Relaxed structures: I4mm BaSrTi2O6(110) [perovskite (100)] on Cmce Bi2TeO6(010)

1 cell of BaSrTi2O6(110) on 1 of Bi2TeO6(010), with [1-1-1] along [100]; the film is strained by −3.7% and −4.3% in the plane and +3.0% along its normal. The learned potential PET-MAD placed the film on the substrate, for up to three pairs of terminations. DFT then relaxed up to 6 Å on each side of the interface, with the rest of the substrate held and the rest of the film rigid, and the same atoms of each slab alone.

The interface (5 Ba, 12 Bi, 66 O, 5 Sr, 6 Te and 10 Ti atoms), relaxed in r2SCAN+rVV10:
104
Lattice="5.362 0 0 0 5.3732 0 0 0 60.48" pbc="T T F"
O 1.271 0.973 7.804
O 3.954 1.718 7.802
Bi 2.907 0.309 8.853
Bi 0.225 2.377 8.861
O 5.21 0.562 10.126
O 2.529 2.119 10.129
O 4.227 3.772 11.445
O 1.545 4.286 11.444
Te 5.325 0.004 11.935
Te 2.643 2.679 11.936
O 3.744 1.099 12.402
O 1.063 1.587 12.399
O 2.681 3.08 13.772
O 0 4.98 13.772
Bi 0 2.739 14.787
Bi 2.681 5.321 14.787
O 1.341 1.343 16.093
O 4.021 1.343 16.093
O 1.341 4.03 16.054
O 4.021 4.03 16.054
Bi 0 0.052 17.36
Bi 2.681 2.635 17.36
O 2.681 0.393 18.374
O 0 2.293 18.374
O 1.341 4.03 19.755
O 4.021 4.03 19.755
Te 2.681 0 20.196
Te 0 2.687 20.196
O 1.341 1.343 20.638
O 4.021 1.343 20.638
O 0 3.08 22.018
O 2.681 4.98 22.018
Bi 2.681 2.739 23.032
Bi 0 5.321 23.032
O 1.341 1.343 24.338
O 4.021 1.343 24.338
O 1.341 4.03 24.3
O 4.021 4.03 24.3
Bi 2.681 0.052 25.606
Bi 0 2.635 25.606
O 0 0.393 26.62
O 2.681 2.293 26.62
O 4.274 3.804 27.972
O 1.574 4.233 27.951
Te 2.706 2.694 28.45
Te 0.03 5.355 28.439
O 3.858 1.109 28.957
O 1.153 1.56 28.956
O 2.822 3.28 30.216
O 0.176 4.751 30.22
Bi 4.806 3.053 31.357
Bi 2.093 0.039 31.932
O 1.372 3.462 32.437
O 4.049 4.738 32.384
O 2.546 1.059 33.844
O 5.311 1.418 34.099
Ti 1.478 2.756 34.269
Ti 4.221 5.35 34.378
O 2.878 3.815 34.609
O 0.127 4.032 34.617
O 4.114 0.201 36.298
O 1.463 2.551 36.389
Sr 4.198 2.716 36.394
Ba 1.488 5.356 36.356
Ti 1.484 2.679 38.339
O 0.145 4.048 38.342
O 2.856 3.993 38.322
Ti 4.155 0.026 38.437
O 0.109 1.349 38.432
O 2.773 1.292 38.458
Sr 1.465 0.007 40.413
O 4.145 0.008 40.415
O 1.484 2.698 40.414
Ba 4.154 2.696 40.413
Ti 4.144 0.013 42.444
O 0.157 1.335 42.435
Ti 1.462 2.7 42.444
O 0.145 4.038 42.438
O 2.826 1.351 42.454
O 2.84 4.019 42.459
Ba 1.472 0.009 44.476
O 4.165 0.012 44.478
O 1.464 2.695 44.478
Sr 4.146 2.694 44.477
Ti 4.144 0.013 46.507
O 0.159 1.332 46.523
O 2.826 1.351 46.501
Ti 1.463 2.7 46.507
O 0.145 4.038 46.517
O 2.838 4.021 46.499
Sr 1.47 0.012 48.504
O 4.149 0.007 48.52
O 1.482 2.695 48.521
Ba 4.156 2.695 48.505
Ti 4.152 0.008 50.596
O 0.136 1.35 50.575
O 2.808 1.34 50.577
Ti 1.473 2.695 50.595
O 0.146 4.046 50.572
O 2.823 4.03 50.58
Sr 4.157 2.697 52.33
Ba 1.476 0.009 52.628
O 4.158 0.005 52.553
O 1.474 2.693 52.553

The strained slab of I4mm BaSrTi2O6(110) [perovskite (100)] alone (5 Ba, 30 O, 5 Sr and 10 Ti atoms), relaxed in r2SCAN+rVV10:
50
Lattice="5.362 0 0 0 5.3732 0 0 0 32" pbc="T T F"
O 0.176 1.127 6.847
O 2.877 1.164 6.885
O 0.141 3.796 6.881
O 2.845 3.826 6.855
Ti 1.493 2.484 6.991
Ti 4.176 5.171 6.991
Sr 4.18 2.482 8.755
Ba 1.501 5.168 8.838
O 1.498 2.48 8.894
O 4.186 5.17 8.894
O 0.051 1.25 10.873
Ti 1.499 2.482 10.942
O 2.962 3.707 10.86
Ti 4.178 5.168 10.943
O 2.726 1.019 10.986
O 0.283 3.945 10.993
Ba 4.182 2.482 12.95
O 1.512 2.485 12.951
Sr 1.494 5.167 12.95
O 4.174 5.168 12.951
O 0.185 1.121 14.972
O 2.854 1.138 14.991
Ti 1.491 2.486 14.98
O 0.173 3.824 14.974
O 2.868 3.805 14.996
Ti 4.172 5.173 14.981
O 1.493 2.481 17.015
Sr 4.175 2.48 17.013
Ba 1.501 5.168 17.013
O 4.194 5.171 17.014
O 2.854 1.137 19.038
Ti 1.491 2.486 19.044
O 2.866 3.808 19.035
Ti 4.172 5.173 19.044
O 0.187 1.118 19.059
O 0.173 3.824 19.054
Ba 4.184 2.482 21.042
Sr 1.498 5.171 21.041
O 1.51 2.481 21.057
O 4.177 5.167 21.057
O 0.164 1.136 23.111
O 2.836 1.127 23.114
Ti 1.501 2.482 23.132
O 0.174 3.832 23.109
O 2.851 3.817 23.117
Ti 4.181 5.168 23.132
Sr 4.185 2.483 24.867
O 1.502 2.48 25.089
O 4.186 5.165 25.089
Ba 1.504 5.169 25.165

The interface (5 Ba, 12 Bi, 66 O, 5 Sr, 6 Te and 10 Ti atoms), relaxed in r2SCAN+rVV10:
104
Lattice="5.362 0 0 0 5.3732 0 0 0 60.48" pbc="T T F"
O 1.271 0.973 7.667
O 3.954 1.718 7.664
Bi 2.907 0.309 8.715
Bi 0.225 2.377 8.724
O 5.21 0.562 9.989
O 2.529 2.119 9.991
O 4.227 3.772 11.307
O 1.545 4.286 11.306
Te 5.325 0.004 11.798
Te 2.643 2.679 11.799
O 3.744 1.099 12.264
O 1.063 1.587 12.262
O 2.681 3.08 13.635
O 0 4.98 13.635
Bi 0 2.739 14.649
Bi 2.681 5.321 14.649
O 1.341 4.03 15.917
O 4.021 4.03 15.917
O 1.341 1.343 15.955
O 4.021 1.343 15.955
Bi 0 0.052 17.223
Bi 2.681 2.635 17.223
O 2.681 0.393 18.237
O 0 2.293 18.237
O 1.341 4.03 19.617
O 4.021 4.03 19.617
Te 2.681 0 20.059
Te 0 2.687 20.059
O 1.341 1.343 20.5
O 4.021 1.343 20.5
O 0 3.08 21.881
O 2.681 4.98 21.881
Bi 2.681 2.739 22.895
Bi 0 5.321 22.895
O 1.341 1.343 24.201
O 4.021 1.343 24.201
O 1.341 4.03 24.162
O 4.021 4.03 24.162
Bi 2.681 0.052 25.468
Bi 0 2.635 25.468
O 0 0.393 26.482
O 2.681 2.293 26.482
O 4.321 3.76 27.908
O 1.601 4.258 27.903
Te 2.719 2.668 28.322
Te 0.03 5.367 28.303
O 3.813 1.053 28.725
O 1.115 1.585 28.744
O 2.829 3.122 30.12
O 0.095 4.92 30.159
Bi 5.208 2.987 31.066
Bi 2.543 5.253 31.69
O 1.237 3.82 32.42
O 3.951 3.914 32.439
O 2.543 0.537 33.729
Ba 5.257 0.025 34.323
Sr 2.586 2.862 34.395
O 5.24 2.648 34.61
Ti 5.242 2.753 36.38
O 1.367 4.025 36.374
O 3.731 1.519 36.488
O 3.998 4.253 36.484
O 1.079 1.265 36.615
Ti 2.553 0.1 36.735
O 2.553 0.065 38.592
Sr 5.222 0.09 38.616
Ba 2.549 2.774 38.588
O 5.237 2.8 38.663
Ti 2.538 0.096 40.644
O 3.914 1.417 40.635
Ti 5.219 2.782 40.644
O 3.901 4.12 40.638
O 1.221 1.434 40.654
O 1.235 4.101 40.659
O 2.56 0.094 42.678
Ba 5.229 0.091 42.676
Sr 2.541 2.776 42.677
O 5.221 2.777 42.678
Ti 2.538 0.096 44.707
O 1.22 1.433 44.701
O 3.916 1.414 44.723
Ti 5.22 2.782 44.707
O 1.232 4.104 44.699
O 3.902 4.12 44.717
O 2.54 0.091 46.741
Sr 5.222 0.089 46.74
Ba 2.548 2.778 46.74
O 5.241 2.781 46.741
Ti 2.541 0.092 48.736
Ti 5.223 2.779 48.736
O 3.911 4.134 48.747
O 1.203 1.421 48.759
O 3.892 1.437 48.757
O 1.23 4.104 48.775
O 2.557 0.089 50.789
Ba 5.231 0.092 50.832
O 5.226 2.775 50.789
Sr 2.546 2.783 50.896
Ti 2.547 0.102 52.688
Ti 5.225 2.787 52.688
O 1.23 1.437 52.82
O 3.894 1.429 52.837
O 1.229 4.099 52.824
O 3.882 4.095 52.825

The strained slab of I4mm BaSrTi2O6(110) [perovskite (100)] alone (5 Ba, 30 O, 5 Sr and 10 Ti atoms), relaxed in r2SCAN+rVV10:
50
Lattice="5.362 0 0 0 5.3732 0 0 0 32" pbc="T T F"
Ba 5.25 0.09 6.833
O 2.57 0.088 6.913
O 5.244 2.775 6.913
Sr 2.569 2.775 7.111
Ti 2.567 0.089 8.873
O 1.107 1.312 8.91
O 3.799 1.54 8.882
Ti 5.249 2.776 8.873
O 1.338 4.007 8.875
O 4.027 4.238 8.917
O 2.558 0.088 10.947
O 5.255 2.777 10.947
Sr 5.245 0.092 10.973
Ba 2.568 2.776 10.97
Ti 2.555 0.094 12.968
O 1.237 1.432 12.978
O 3.93 1.415 12.959
Ti 5.236 2.781 12.968
O 1.251 4.099 12.983
O 3.918 4.118 12.961
O 2.576 0.092 15.002
Ba 5.245 0.089 15
Sr 2.558 2.774 15.001
O 5.237 2.776 15.002
Ti 2.555 0.094 17.031
O 1.237 1.432 17.025
O 3.932 1.413 17.047
Ti 5.236 2.781 17.031
O 1.249 4.102 17.022
O 3.918 4.119 17.041
O 2.557 0.089 19.065
Sr 5.239 0.088 19.064
Ba 2.565 2.776 19.063
O 5.257 2.779 19.065
Ti 2.557 0.091 21.059
O 1.22 1.419 21.083
O 3.908 1.435 21.081
Ti 5.24 2.777 21.06
O 1.246 4.102 21.099
O 3.927 4.132 21.071
O 2.573 0.088 23.113
O 5.242 2.773 23.113
Ba 5.248 0.091 23.156
Sr 2.562 2.782 23.22
Ti 2.563 0.1 25.011
Ti 5.241 2.785 25.012
O 1.246 1.436 25.144
O 1.245 4.097 25.148
O 3.898 4.093 25.149
O 3.91 1.427 25.16
